Relaxed structures from a DFT study of Ta(NH2)Cp adsorbed on N-terminated ε-TaN(10-11)

They can include metastable forms and reference structures, such as a clean host or a free molecule. Learned potentials proposed many of the starting structures, and made any amorphous part.

A slab (C5H7N49Ta49), relaxed in rev-vdW-DF2 with the first 56 atoms held:
110
Lattice="10.7408 0 0 0 10.4199 0 0 0 27.5" pbc="T T F"
N 3.712 1.023 6
N 9.083 3.628 6
N 3.712 6.233 6
N 9.083 8.838 6
Ta 5.541 0 6.553
Ta 0.17 2.605 6.553
Ta 5.541 5.21 6.553
Ta 0.17 7.815 6.553
Ta 2.224 0 6.961
N 7.594 0.559 6.961
Ta 7.594 2.605 6.961
N 2.224 3.164 6.961
Ta 2.224 5.21 6.961
N 7.594 5.769 6.961
Ta 7.594 7.815 6.961
N 2.224 8.374 6.961
Ta 9.648 0 7.369
Ta 4.277 2.605 7.369
Ta 9.648 5.21 7.369
Ta 4.277 7.815 7.369
N 0.735 1.023 7.922
N 6.106 3.628 7.922
N 0.735 6.233 7.922
N 6.106 8.838 7.922
N 5.292 1.023 8.447
N 10.662 3.628 8.447
N 5.292 6.233 8.447
N 10.662 8.838 8.447
Ta 7.12 0 9
Ta 1.75 2.605 9
Ta 7.12 5.21 9
Ta 1.75 7.815 9
Ta 3.803 0 9.408
N 9.174 0.559 9.408
Ta 9.174 2.605 9.408
N 3.803 3.164 9.408
Ta 3.803 5.21 9.408
N 9.174 5.769 9.408
Ta 9.174 7.815 9.408
N 3.803 8.374 9.408
Ta 0.486 0 9.816
Ta 5.857 2.605 9.816
Ta 0.486 5.21 9.816
Ta 5.857 7.815 9.816
N 2.315 1.023 10.369
N 7.685 3.628 10.369
N 2.315 6.233 10.369
N 7.685 8.838 10.369
N 6.872 1.023 10.894
N 1.501 3.628 10.894
N 6.872 6.233 10.894
N 1.501 8.838 10.894
Ta 8.7 0 11.447
Ta 3.33 2.605 11.447
Ta 8.7 5.21 11.447
Ta 3.33 7.815 11.447
N 5.383 8.366 11.849
N 0.006 0.561 11.856
Ta 0.016 2.599 11.851
N 5.387 3.146 11.86
Ta 5.399 5.184 11.851
N 0.014 5.764 11.857
Ta 0.029 7.805 11.862
Ta 5.38 10.409 11.859
Ta 7.442 2.607 12.265
Ta 2.071 5.212 12.266
Ta 7.436 7.811 12.262
Ta 2.062 10.413 12.274
N 3.881 1.016 12.811
N 9.271 3.628 12.79
N 3.917 6.219 12.786
N 9.273 8.84 12.797
N 3.057 3.615 13.314
N 8.427 6.222 13.329
N 3.066 8.802 13.326
N 8.394 1 13.388
Ta 10.287 0.004 13.908
Ta 4.976 2.585 13.936
Ta 10.338 5.215 13.936
Ta 4.989 7.788 13.924
N 1.577 0.633 14.306
Ta 1.522 2.662 14.271
N 6.988 3.192 14.323
Ta 6.892 5.208 14.272
N 1.657 5.775 14.337
Ta 1.55 7.791 14.301
N 7.004 8.363 14.336
Ta 6.832 10.376 14.26
Ta 9.032 2.684 14.628
Ta 3.734 5.228 14.593
Ta 9.101 7.84 14.594
Ta 3.681 10.354 14.681
N 5.382 0.954 15.152
N 0.019 3.599 15.158
N 5.381 6.167 15.169
N 0.003 8.798 15.3
N 9.926 1.05 15.921
Ta 1.313 10.119 16.197
H 9.278 0.544 16.533
H 10.533 1.673 16.487
H 4.37 9.958 16.959
C 3.312 9.983 17.274
H 2.867 7.769 17.4
C 2.554 8.784 17.628
C 2.651 0.678 17.928
H 2.974 1.715 17.883
C 1.44 9.182 18.421
C 1.483 0.18 18.563
H 0.666 8.527 18.814
H 0.747 0.783 19.091

A slab (C5H7N49Ta49), relaxed in rev-vdW-DF2 with the first 56 atoms held:
110
Lattice="10.7408 0 0 0 10.4199 0 0 0 27.5" pbc="T T F"
N 3.712 1.023 6
N 9.083 3.628 6
N 3.712 6.233 6
N 9.083 8.838 6
Ta 5.541 0 6.553
Ta 0.17 2.605 6.553
Ta 5.541 5.21 6.553
Ta 0.17 7.815 6.553
Ta 2.224 0 6.961
N 7.594 0.559 6.961
Ta 7.594 2.605 6.961
N 2.224 3.164 6.961
Ta 2.224 5.21 6.961
N 7.594 5.769 6.961
Ta 7.594 7.815 6.961
N 2.224 8.374 6.961
Ta 9.648 0 7.369
Ta 4.277 2.605 7.369
Ta 9.648 5.21 7.369
Ta 4.277 7.815 7.369
N 0.735 1.023 7.922
N 6.106 3.628 7.922
N 0.735 6.233 7.922
N 6.106 8.838 7.922
N 5.292 1.023 8.447
N 10.662 3.628 8.447
N 5.292 6.233 8.447
N 10.662 8.838 8.447
Ta 7.12 0 9
Ta 1.75 2.605 9
Ta 7.12 5.21 9
Ta 1.75 7.815 9
Ta 3.803 0 9.408
N 9.174 0.559 9.408
Ta 9.174 2.605 9.408
N 3.803 3.164 9.408
Ta 3.803 5.21 9.408
N 9.174 5.769 9.408
Ta 9.174 7.815 9.408
N 3.803 8.374 9.408
Ta 0.486 0 9.816
Ta 5.857 2.605 9.816
Ta 0.486 5.21 9.816
Ta 5.857 7.815 9.816
N 2.315 1.023 10.369
N 7.685 3.628 10.369
N 2.315 6.233 10.369
N 7.685 8.838 10.369
N 6.872 1.023 10.894
N 1.501 3.628 10.894
N 6.872 6.233 10.894
N 1.501 8.838 10.894
Ta 8.7 0 11.447
Ta 3.33 2.605 11.447
Ta 8.7 5.21 11.447
Ta 3.33 7.815 11.447
N 5.383 8.366 11.849
N 0.006 0.561 11.856
Ta 0.016 2.599 11.851
N 5.387 3.146 11.861
Ta 5.399 5.184 11.851
N 0.014 5.764 11.857
Ta 0.029 7.805 11.862
Ta 5.38 10.409 11.858
Ta 7.442 2.607 12.265
Ta 2.071 5.212 12.266
Ta 7.436 7.811 12.262
Ta 2.062 10.413 12.274
N 3.881 1.016 12.811
N 9.271 3.628 12.79
N 3.917 6.22 12.786
N 9.273 8.84 12.797
N 3.057 3.615 13.314
N 8.427 6.222 13.328
N 3.067 8.802 13.327
N 8.394 1 13.388
Ta 10.287 0.004 13.908
Ta 4.976 2.586 13.936
Ta 10.338 5.215 13.936
Ta 4.989 7.788 13.924
N 1.576 0.632 14.306
Ta 1.522 2.662 14.271
N 6.988 3.192 14.323
Ta 6.892 5.208 14.272
N 1.657 5.775 14.337
Ta 1.55 7.791 14.3
N 7.003 8.362 14.335
Ta 6.832 10.376 14.26
Ta 9.032 2.684 14.628
Ta 3.735 5.228 14.593
Ta 9.1 7.84 14.594
Ta 3.68 10.354 14.681
N 5.382 0.954 15.152
N 0.019 3.599 15.158
N 5.38 6.167 15.169
N 0.003 8.797 15.299
N 9.926 1.05 15.921
Ta 1.314 10.117 16.197
H 9.279 0.543 16.534
H 10.534 1.672 16.486
H 4.369 9.986 16.97
C 3.31 9.991 17.28
H 2.895 7.771 17.381
C 2.567 8.778 17.619
C 2.63 0.67 17.942
H 2.938 1.711 17.912
C 1.445 9.152 18.411
C 1.467 0.148 18.569
H 0.678 8.482 18.791
H 0.72 0.735 19.101

A slab (C5H7N49Ta49), relaxed in rev-vdW-DF2 with the first 56 atoms held:
110
Lattice="10.7408 0 0 0 10.4199 0 0 0 27.5" pbc="T T F"
N 3.712 1.023 6
N 9.083 3.628 6
N 3.712 6.233 6
N 9.083 8.838 6
Ta 5.541 0 6.553
Ta 0.17 2.605 6.553
Ta 5.541 5.21 6.553
Ta 0.17 7.815 6.553
Ta 2.224 0 6.961
N 7.594 0.559 6.961
Ta 7.594 2.605 6.961
N 2.224 3.164 6.961
Ta 2.224 5.21 6.961
N 7.594 5.769 6.961
Ta 7.594 7.815 6.961
N 2.224 8.374 6.961
Ta 9.648 0 7.369
Ta 4.277 2.605 7.369
Ta 9.648 5.21 7.369
Ta 4.277 7.815 7.369
N 0.735 1.023 7.922
N 6.106 3.628 7.922
N 0.735 6.233 7.922
N 6.106 8.838 7.922
N 5.292 1.023 8.447
N 10.662 3.628 8.447
N 5.292 6.233 8.447
N 10.662 8.838 8.447
Ta 7.12 0 9
Ta 1.75 2.605 9
Ta 7.12 5.21 9
Ta 1.75 7.815 9
Ta 3.803 0 9.408
N 9.174 0.559 9.408
Ta 9.174 2.605 9.408
N 3.803 3.164 9.408
Ta 3.803 5.21 9.408
N 9.174 5.769 9.408
Ta 9.174 7.815 9.408
N 3.803 8.374 9.408
Ta 0.486 0 9.816
Ta 5.857 2.605 9.816
Ta 0.486 5.21 9.816
Ta 5.857 7.815 9.816
N 2.315 1.023 10.369
N 7.685 3.628 10.369
N 2.315 6.233 10.369
N 7.685 8.838 10.369
N 6.872 1.023 10.894
N 1.501 3.628 10.894
N 6.872 6.233 10.894
N 1.501 8.838 10.894
Ta 8.7 0 11.447
Ta 3.33 2.605 11.447
Ta 8.7 5.21 11.447
Ta 3.33 7.815 11.447
Ta 5.384 5.202 11.839
N 0.021 5.781 11.81
N 0.013 0.559 11.871
Ta 0.014 2.603 11.871
N 5.379 3.163 11.854
Ta 0.014 7.815 11.852
N 5.389 8.366 11.862
Ta 5.39 10.407 11.852
Ta 2.065 0.004 12.269
Ta 7.439 2.594 12.257
Ta 2.079 5.197 12.258
Ta 7.456 7.822 12.281
N 3.899 1.018 12.789
N 9.263 3.635 12.79
N 3.917 6.23 12.794
N 9.27 8.844 12.813
N 8.415 6.204 13.326
N 3.048 8.821 13.338
N 8.409 0.984 13.357
N 3.015 3.578 13.354
Ta 10.369 5.239 13.846
Ta 10.353 0.001 13.942
Ta 4.95 2.624 13.916
Ta 4.999 7.816 13.949
N 1.629 0.646 14.317
Ta 1.425 2.661 14.325
N 6.954 3.169 14.262
N 1.65 5.784 14.293
Ta 1.51 7.797 14.254
N 7.013 8.408 14.322
Ta 6.85 10.413 14.268
Ta 6.937 5.166 14.37
Ta 3.723 0.036 14.592
Ta 9.02 2.671 14.645
Ta 3.747 5.234 14.601
Ta 9.098 7.716 14.7
N 0.033 8.766 15.141
N 5.359 0.986 15.164
N 5.387 6.174 15.184
N 10.672 3.761 15.314
Ta 9.193 4.982 16.429
H 8.125 1.961 16.526
N 8.756 7.149 16.758
H 6.272 3.931 16.9
C 8.332 2.979 16.997
H 7.811 7.317 17.118
C 7.279 3.947 17.311
H 9.414 7.613 17.399
C 9.408 3.206 17.942
H 10.338 2.646 17.984
C 7.738 4.726 18.408
C 9.037 4.298 18.775
H 7.2 5.561 18.852
H 9.652 4.734 19.56

A slab (C5H7N49Ta49), relaxed in rev-vdW-DF2 with the first 56 atoms held:
110
Lattice="10.7408 0 0 0 10.4199 0 0 0 27.5" pbc="T T F"
N 3.712 1.023 6
N 9.083 3.628 6
N 3.712 6.233 6
N 9.083 8.838 6
Ta 5.541 0 6.553
Ta 0.17 2.605 6.553
Ta 5.541 5.21 6.553
Ta 0.17 7.815 6.553
Ta 2.224 0 6.961
N 7.594 0.559 6.961
Ta 7.594 2.605 6.961
N 2.224 3.164 6.961
Ta 2.224 5.21 6.961
N 7.594 5.769 6.961
Ta 7.594 7.815 6.961
N 2.224 8.374 6.961
Ta 9.648 0 7.369
Ta 4.277 2.605 7.369
Ta 9.648 5.21 7.369
Ta 4.277 7.815 7.369
N 0.735 1.023 7.922
N 6.106 3.628 7.922
N 0.735 6.233 7.922
N 6.106 8.838 7.922
N 5.292 1.023 8.447
N 10.662 3.628 8.447
N 5.292 6.233 8.447
N 10.662 8.838 8.447
Ta 7.12 0 9
Ta 1.75 2.605 9
Ta 7.12 5.21 9
Ta 1.75 7.815 9
Ta 3.803 0 9.408
N 9.174 0.559 9.408
Ta 9.174 2.605 9.408
N 3.803 3.164 9.408
Ta 3.803 5.21 9.408
N 9.174 5.769 9.408
Ta 9.174 7.815 9.408
N 3.803 8.374 9.408
Ta 0.486 0 9.816
Ta 5.857 2.605 9.816
Ta 0.486 5.21 9.816
Ta 5.857 7.815 9.816
N 2.315 1.023 10.369
N 7.685 3.628 10.369
N 2.315 6.233 10.369
N 7.685 8.838 10.369
N 6.872 1.023 10.894
N 1.501 3.628 10.894
N 6.872 6.233 10.894
N 1.501 8.838 10.894
Ta 8.7 0 11.447
Ta 3.33 2.605 11.447
Ta 8.7 5.21 11.447
Ta 3.33 7.815 11.447
N 0.021 0.565 11.826
N 5.38 8.363 11.847
Ta 5.386 10.406 11.849
Ta 0.021 2.598 11.858
N 5.382 3.148 11.86
Ta 5.396 5.186 11.851
N 0.018 5.772 11.858
Ta 0.023 7.811 11.858
Ta 7.438 2.611 12.269
Ta 2.075 5.214 12.272
Ta 7.431 7.803 12.263
Ta 2.073 10.401 12.28
N 3.895 1.013 12.809
N 9.274 3.633 12.806
N 3.916 6.223 12.791
N 9.252 8.834 12.777
N 8.406 1.009 13.342
N 3.032 3.596 13.343
N 8.426 6.222 13.342
N 3.062 8.794 13.357
Ta 10.277 0.023 13.851
Ta 4.987 2.601 13.935
Ta 10.353 5.25 13.942
Ta 4.989 7.804 13.921
Ta 6.858 10.39 14.246
N 1.588 0.546 14.31
Ta 1.486 2.598 14.299
N 7.013 3.199 14.318
Ta 6.88 5.209 14.272
N 1.654 5.823 14.335
Ta 1.515 7.831 14.309
N 7.001 8.367 14.337
Ta 9.114 2.649 14.601
Ta 3.733 5.23 14.599
Ta 9.093 7.89 14.59
Ta 3.707 10.386 14.69
N 5.422 0.968 15.131
N 0.014 3.632 15.157
N 5.378 6.171 15.169
N 10.738 8.896 15.27
Ta 0.94 0.01 16.297
N 3.077 0.356 16.694
H 3.367 1.3 16.974
H 8.796 0.765 17.323
H 3.468 10.117 17.374
C 9.756 0.463 17.732
H 9.587 8.654 17.777
C 10.162 9.551 17.991
H 0.074 2.419 18.084
C 0.073 1.334 18.155
C 0.726 9.575 18.561
C 1.1 0.525 18.694
H 1.296 8.711 18.892
H 2.039 0.891 19.099

A slab (C5H7N49Ta49), relaxed in rev-vdW-DF2 with the first 56 atoms held:
110
Lattice="10.7408 0 0 0 10.4199 0 0 0 27.5" pbc="T T F"
N 3.712 1.023 6
N 9.083 3.628 6
N 3.712 6.233 6
N 9.083 8.838 6
Ta 5.541 0 6.553
Ta 0.17 2.605 6.553
Ta 5.541 5.21 6.553
Ta 0.17 7.815 6.553
Ta 2.224 0 6.961
N 7.594 0.559 6.961
Ta 7.594 2.605 6.961
N 2.224 3.164 6.961
Ta 2.224 5.21 6.961
N 7.594 5.769 6.961
Ta 7.594 7.815 6.961
N 2.224 8.374 6.961
Ta 9.648 0 7.369
Ta 4.277 2.605 7.369
Ta 9.648 5.21 7.369
Ta 4.277 7.815 7.369
N 0.735 1.023 7.922
N 6.106 3.628 7.922
N 0.735 6.233 7.922
N 6.106 8.838 7.922
N 5.292 1.023 8.447
N 10.662 3.628 8.447
N 5.292 6.233 8.447
N 10.662 8.838 8.447
Ta 7.12 0 9
Ta 1.75 2.605 9
Ta 7.12 5.21 9
Ta 1.75 7.815 9
Ta 3.803 0 9.408
N 9.174 0.559 9.408
Ta 9.174 2.605 9.408
N 3.803 3.164 9.408
Ta 3.803 5.21 9.408
N 9.174 5.769 9.408
Ta 9.174 7.815 9.408
N 3.803 8.374 9.408
Ta 0.486 0 9.816
Ta 5.857 2.605 9.816
Ta 0.486 5.21 9.816
Ta 5.857 7.815 9.816
N 2.315 1.023 10.369
N 7.685 3.628 10.369
N 2.315 6.233 10.369
N 7.685 8.838 10.369
N 6.872 1.023 10.894
N 1.501 3.628 10.894
N 6.872 6.233 10.894
N 1.501 8.838 10.894
Ta 8.7 0 11.447
Ta 3.33 2.605 11.447
Ta 8.7 5.21 11.447
Ta 3.33 7.815 11.447
N 0.017 0.564 11.823
Ta 5.381 10.413 11.838
Ta 0.011 2.6 11.858
N 5.384 3.159 11.856
Ta 5.391 5.198 11.853
N 0.012 5.763 11.864
Ta 0.019 7.805 11.861
N 5.38 8.375 11.857
Ta 7.451 2.623 12.274
Ta 2.064 5.213 12.267
Ta 7.442 7.808 12.262
Ta 2.075 10.407 12.262
N 3.917 1.018 12.794
N 9.265 3.628 12.82
N 3.899 6.231 12.792
N 9.271 8.84 12.798
N 8.411 1.008 13.289
N 3.042 3.608 13.339
N 3.016 8.795 13.348
N 8.428 6.211 13.371
Ta 10.351 0.003 13.875
Ta 4.996 2.605 13.946
Ta 10.362 5.183 13.941
Ta 4.956 7.839 13.922
N 1.65 0.577 14.298
Ta 1.498 2.585 14.252
N 6.993 3.197 14.319
Ta 6.852 5.205 14.265
N 1.627 5.821 14.326
Ta 1.433 7.846 14.313
N 6.961 8.386 14.27
Ta 6.976 10.404 14.387
Ta 3.753 0.033 14.606
Ta 3.715 5.249 14.592
Ta 9.059 2.486 14.69
Ta 9.016 7.854 14.672
N 0.017 3.539 15.139
N 5.376 0.978 15.182
N 5.361 6.184 15.163
N 10.713 8.892 15.281
Ta 9.064 10.362 16.369
N 8.458 8.265 16.71
H 8.59 3.124 16.777
H 7.468 8.088 16.906
C 8.789 2.09 17.16
H 0.288 2.08 17.421
H 9.022 7.775 17.413
H 6.691 1.412 17.661
C 10.068 1.645 17.68
C 7.761 1.299 17.815
C 9.824 0.573 18.582
C 8.415 0.378 18.669
H 10.582 10.417 19.108
H 7.921 10.028 19.257
